Relaxed point defects in CaPd15Na4 (P4/mmm)

Each is one defect in a periodic cell, named by the atoms that it adds and removes. Nearby atoms may have rearranged, and its site needn't be the most stable one. Unless it was free, the lattice is the bulk crystal's, which may come from another functional.

One interstitial H atom (Ca2HNa8Pd30), relaxed in r2SCAN with the lattice free:
41
Lattice="-4.0007 -4.0007 0 -8.0013 0 0 20.0033 0 -19.9653" pbc="T T T"
Pd 6.004 -3.998 -17.899
Pd 8.002 -2 -17.899
Pd 12.008 -2 -17.899
Pd 14.005 -0.002 -17.899
Na 4.004 -4 -15.908
Na 8.004 -4 -15.908
Pd 6.004 -2 -15.921
Pd 10.005 -2 -15.938
H 10.005 -2 -13.993
Pd 6.004 -3.978 -13.919
Pd 4.026 -2 -13.919
Pd 7.982 -2 -13.919
Pd 6.004 -0.022 -13.919
Na 0.003 -4 -11.939
Na 4.004 -4 -11.939
Pd 2.004 -2 -11.921
Pd 6.004 -2 -11.935
Pd -1.997 -3.998 -9.964
Pd 0.001 -2 -9.964
Pd 4.006 -2 -9.964
Pd 6.004 -0.002 -9.964
Na 0.003 -4 -8.007
Na 4.004 -4 -8.007
Pd 2.004 -2 -8.011
Pd 6.004 -2 -8.004
Pd 2.004 -4 -6.046
Pd 0.004 -2 -6.046
Pd 4.003 -2 -6.046
Pd 2.004 0 -6.046
Na -3.997 -4 -4.081
Na 0.003 -4 -4.081
Pd -1.997 -2 -4.075
Pd 2.004 -2 -4.075
Pd -1.997 -3.999 -2.112
Pd -3.997 -2 -2.112
Pd 0.002 -2 -2.112
Pd -1.997 0 -2.112
Ca -7.998 -4 -0.02
Ca -3.997 -4 -0.02
Pd -5.998 -2 -0.026
Pd -1.997 -2 -0.016
